Relaxed structures: Fm-3m LiF(100) on I4/mmm Sr2TiO4(001)

2 cells of LiF(100) on 1 of Sr2TiO4(001), with [010] along [010]; the film is strained by −2.1% and −2.1% in the plane and +1.7% along its normal. The learned potential PET-MAD placed the film on the substrate, for up to three pairs of terminations. DFT then relaxed up to 6 Å on each side of the interface, with the rest of the substrate held and the rest of the film rigid, and the same atoms of each slab alone.

The interface (18 F, 18 Li, 12 O, 6 Sr and 3 Ti atoms), relaxed in r2SCAN+rVV10:
57
Lattice="3.8813 0 0 0 3.8813 0 0 0 50.4" pbc="T T F"
O 3.874 3.88 7.591
Sr 1.946 1.946 7.757
Ti 0.002 0.004 9.531
O 1.937 0.001 9.545
O 3.878 1.942 9.543
Sr 1.942 1.944 11.389
O 3.876 0.001 11.544
O 1.941 1.941 13.857
Sr 0 0 14.016
O 1.941 0 15.847
O 0 1.941 15.847
Ti 1.941 1.941 15.847
Sr 0 0 17.678
O 1.941 1.941 17.836
O 3.88 3.876 20.141
Sr 1.937 1.944 20.297
Ti 3.877 0.004 22.139
O 3.879 1.937 22.137
O 1.938 3.879 22.137
Sr 1.937 1.949 23.951
O 3.878 3.872 24.084
Li 3.87 3.865 26.015
F 3.866 1.922 26.454
F 1.928 3.858 26.456
Li 1.925 1.915 26.842
Li 3.865 1.921 28.64
Li 1.925 3.859 28.637
F 1.925 1.92 28.652
F 3.866 3.861 28.669
Li 1.923 1.92 30.7
F 3.864 1.92 30.678
F 1.924 3.861 30.678
Li 3.864 3.861 30.663
F 1.922 1.92 32.703
Li 3.863 1.92 32.703
Li 1.922 3.861 32.703
F 3.863 3.861 32.703
Li 1.922 1.92 34.72
F 3.863 1.92 34.72
F 1.922 3.861 34.72
Li 3.863 3.861 34.72
F 1.922 1.92 36.737
Li 3.863 1.92 36.737
Li 1.922 3.861 36.737
F 3.863 3.861 36.737
Li 1.922 1.92 38.755
F 3.863 1.92 38.755
F 1.922 3.861 38.755
Li 3.863 3.861 38.755
F 1.925 1.92 40.777
Li 3.867 1.92 40.784
Li 1.926 3.861 40.784
F 3.865 3.861 40.777
Li 1.926 1.918 42.749
Li 3.866 3.859 42.749
F 3.866 1.921 42.831
F 1.925 3.861 42.831

The strained slab of Fm-3m LiF(100) alone (18 F and 18 Li atoms), relaxed in r2SCAN+rVV10:
36
Lattice="3.8813 0 0 0 3.8813 0 0 0 30.24" pbc="T T F"
F 3.859 1.919 7.024
F 1.919 3.859 7.024
Li 1.919 1.918 7.083
Li 3.86 3.858 7.083
F 1.918 1.919 9.068
Li 3.859 1.918 9.055
Li 1.918 3.859 9.055
F 3.859 3.859 9.068
Li 1.917 1.919 11.084
F 3.858 1.919 11.084
F 1.918 3.86 11.084
Li 3.858 3.859 11.084
F 1.917 1.92 13.104
Li 3.857 1.92 13.104
Li 1.917 3.86 13.104
F 3.857 3.86 13.104
Li 1.917 1.92 15.121
F 3.857 1.92 15.121
F 1.917 3.86 15.121
Li 3.857 3.86 15.121
F 1.917 1.92 17.139
Li 3.857 1.92 17.139
Li 1.917 3.86 17.139
F 3.857 3.86 17.139
Li 1.917 1.92 19.156
F 3.857 1.92 19.156
F 1.917 3.86 19.156
Li 3.857 3.86 19.156
F 1.919 1.92 21.179
Li 3.861 1.92 21.186
Li 1.921 3.861 21.186
F 3.86 3.86 21.179
Li 1.92 1.918 23.15
F 3.86 1.92 23.232
F 1.92 3.861 23.232
Li 3.861 3.858 23.15
